Relaxed surfaces of Cu2ZnO4 (I41/amd)

Miller indices refer to the conventional cell with roughly a = 5.4 Å, c = 10.4 Å. A slab's termination, or an adsorbate's site, needn't be the most stable one. Unless it was free, the lattice is the bulk crystal's, which may come from another functional.

A (001) slab (16 Cu, 32 O and 8 Zn atoms), relaxed in RPBE with the first 26 atoms held:
56
Lattice="7.7757 0 0 0 7.7757 0 0 0 25.7969" pbc="T T F"
O 1.855 0.089 11.329
O 0.089 1.855 11.329
O 5.743 3.977 11.329
O 3.977 5.743 11.329
Cu 0 0 11.441
Cu 1.944 1.944 11.441
Cu 3.888 3.888 11.441
Cu 5.832 5.832 11.441
O 3.799 2.033 11.554
O 2.033 3.799 11.554
O 7.686 5.921 11.554
O 5.921 7.686 11.554
Zn 4.86 0.972 12.898
Zn 0.972 4.86 12.898
O 5.921 2.033 14.243
O 7.686 3.799 14.243
O 2.033 5.921 14.243
O 3.799 7.686 14.243
Cu 1.944 0 14.356
Cu 0 1.944 14.356
Cu 5.832 3.888 14.356
Cu 3.888 5.832 14.356
O 0.089 0.089 14.468
O 1.855 1.855 14.468
O 3.977 3.977 14.468
O 5.743 5.743 14.468
O 3.609 3.609 7.887
O 6.11 6.11 7.887
Zn 4.86 4.86 8.083
Cu 5.897 0.076 8.488
Cu 3.823 1.867 8.488
O 1.987 1.987 8.505
Cu 1.867 3.823 8.488
Cu 0.076 5.897 8.488
O 7.732 7.732 8.505
O 4.019 0.034 8.658
O 5.701 1.91 8.658
O 0.034 4.019 8.658
O 1.91 5.701 8.658
Zn 6.854 2.866 9.975
Zn 2.866 6.854 9.975
Zn 2.966 2.966 15.822
Zn 6.754 6.754 15.822
O 5.798 0.131 17.139
O 3.922 1.813 17.139
O 1.813 3.922 17.139
O 0.131 5.798 17.139
Cu 5.755 2.009 17.308
O 5.875 3.845 17.292
Cu 7.71 3.964 17.308
Cu 2.009 5.755 17.308
O 3.845 5.875 17.292
Cu 3.964 7.71 17.308
Zn 0.972 0.972 17.714
O 7.497 2.222 17.91
O 2.222 7.497 17.91

A (001) slab (16 Cu, 32 O and 8 Zn atoms), relaxed in RPBE with the first 29 atoms held:
56
Lattice="7.7757 0 0 0 7.7757 0 0 0 25.7969" pbc="T T F"
O 3.609 3.609 6.637
O 6.11 6.11 6.637
Zn 4.86 4.86 6.833
Cu 5.897 0.076 7.238
Cu 3.823 1.867 7.238
Cu 1.867 3.823 7.238
Cu 0.076 5.897 7.238
O 1.987 1.987 7.255
O 7.732 7.732 7.255
O 4.019 0.034 7.408
O 5.701 1.91 7.408
O 0.034 4.019 7.408
O 1.91 5.701 7.408
Zn 6.854 2.866 8.725
Zn 2.866 6.854 8.725
O 1.855 0.089 10.079
O 0.089 1.855 10.079
O 5.743 3.977 10.079
O 3.977 5.743 10.079
Cu 0 0 10.191
Cu 1.944 1.944 10.191
Cu 3.888 3.888 10.191
Cu 5.832 5.832 10.191
O 3.799 2.033 10.304
O 2.033 3.799 10.304
O 7.686 5.921 10.304
O 5.921 7.686 10.304
Zn 4.86 0.972 11.648
Zn 0.972 4.86 11.648
O 5.941 2.025 12.962
O 7.695 3.779 12.962
O 2.025 5.941 12.962
O 3.779 7.695 12.962
Cu 5.838 3.882 13.122
Cu 3.882 5.838 13.122
Cu 1.944 0 13.253
Cu 0 1.944 13.253
O 3.978 3.978 13.276
O 5.742 5.742 13.276
O 0.12 0.12 13.784
O 1.824 1.824 13.784
Zn 3.139 3.139 14.846
Zn 6.581 6.581 14.846
Zn 0.972 0.972 15.612
O 5.739 0.083 16.087
O 3.981 1.861 16.087
O 1.861 3.981 16.087
O 0.083 5.739 16.087
Cu 5.816 1.956 16.209
O 5.943 3.777 16.168
Cu 7.764 3.904 16.209
Cu 1.956 5.816 16.209
O 3.777 5.943 16.168
Cu 3.904 7.764 16.209
O 7.612 2.107 16.607
O 2.107 7.612 16.607

A (001) slab with OH added as an adsorbate (16 Cu, 1 H, 33 O and 8 Zn atoms, net moment 1 μB), relaxed in RPBE with the first 29 atoms held:
58
Lattice="7.7757 0 0 0 7.7757 0 0 0 25.7969" pbc="T T F"
O 3.609 3.609 6.637
O 6.11 6.11 6.637
Zn 4.86 4.86 6.833
Cu 5.897 0.076 7.238
Cu 3.823 1.867 7.238
Cu 1.867 3.823 7.238
Cu 0.076 5.897 7.238
O 1.987 1.987 7.255
O 7.732 7.732 7.255
O 4.019 0.034 7.408
O 5.701 1.91 7.408
O 0.034 4.019 7.408
O 1.91 5.701 7.408
Zn 6.854 2.866 8.725
Zn 2.866 6.854 8.725
O 1.855 0.089 10.079
O 0.089 1.855 10.079
O 5.743 3.977 10.079
O 3.977 5.743 10.079
Cu 0 0 10.191
Cu 1.944 1.944 10.191
Cu 3.888 3.888 10.191
Cu 5.832 5.832 10.191
O 3.799 2.033 10.304
O 2.033 3.799 10.304
O 7.686 5.921 10.304
O 5.921 7.686 10.304
Zn 4.86 0.972 11.648
Zn 0.972 4.86 11.648
O 5.922 2.031 12.982
O 7.688 3.797 12.982
O 2.03 5.924 12.984
O 3.796 7.69 12.984
Cu 1.94 0.004 13.113
Cu 0.003 1.941 13.117
Cu 5.833 3.886 13.108
Cu 3.885 5.834 13.11
O 0.085 0.085 13.233
O 1.859 1.858 13.233
O 3.977 3.978 13.203
O 5.741 5.743 13.203
Zn 2.941 2.943 14.592
Zn 6.776 6.778 14.592
O 5.721 0.087 15.897
O 3.986 1.868 15.914
Cu 5.844 1.933 15.942
Cu 0.011 3.876 15.942
O 1.857 3.999 15.897
O 0.076 5.733 15.914
Cu 3.867 0.022 15.961
O 7.703 2.016 15.954
O 5.981 3.738 15.962
Cu 1.922 5.852 15.96
O 3.729 5.99 15.984
O 2.004 7.715 16.027
Zn 0.969 0.977 17.321
O 0.68 1.271 19.093
H 1.238 0.717 19.662

A (001) slab (16 Cu, 32 O and 8 Zn atoms), relaxed in RPBE with the first 29 atoms held:
56
Lattice="7.7757 0 0 0 7.7757 0 0 0 25.7969" pbc="T T F"
O 3.609 3.609 6.637
O 6.11 6.11 6.637
Zn 4.86 4.86 6.833
Cu 5.897 0.076 7.238
Cu 3.823 1.867 7.238
Cu 1.867 3.823 7.238
Cu 0.076 5.897 7.238
O 1.987 1.987 7.255
O 7.732 7.732 7.255
O 4.019 0.034 7.408
O 5.701 1.91 7.408
O 0.034 4.019 7.408
O 1.91 5.701 7.408
Zn 6.854 2.866 8.725
Zn 2.866 6.854 8.725
O 1.855 0.089 10.079
O 0.089 1.855 10.079
O 5.743 3.977 10.079
O 3.977 5.743 10.079
Cu 0 0 10.191
Cu 1.944 1.944 10.191
Cu 3.888 3.888 10.191
Cu 5.832 5.832 10.191
O 3.799 2.033 10.304
O 2.033 3.799 10.304
O 7.686 5.921 10.304
O 5.921 7.686 10.304
Zn 4.86 0.972 11.648
Zn 0.972 4.86 11.648
O 5.925 2.033 12.987
O 7.687 3.795 12.986
O 2.028 5.93 12.967
O 3.789 7.692 12.967
Cu 5.834 3.885 13.114
Cu 3.882 5.838 13.101
Cu 1.936 0.008 13.181
Cu 7.77 1.949 13.183
O 3.976 3.976 13.217
O 5.743 5.743 13.217
O 0.089 0.112 13.453
O 1.832 1.855 13.453
Zn 3.047 2.996 14.671
Zn 6.724 6.673 14.671
O 2.176 7.544 15.738
O 4.041 1.787 15.902
O 0.156 5.678 15.902
Cu 2.027 5.708 15.94
Cu 4.011 7.693 15.941
O 3.858 5.861 16.01
O 5.854 0.049 16.081
O 1.894 3.866 16.081
O 5.952 3.767 16.226
Cu 0.002 3.875 16.25
Cu 5.845 1.942 16.25
Zn 0.996 0.95 16.381
O 7.57 2.15 16.956
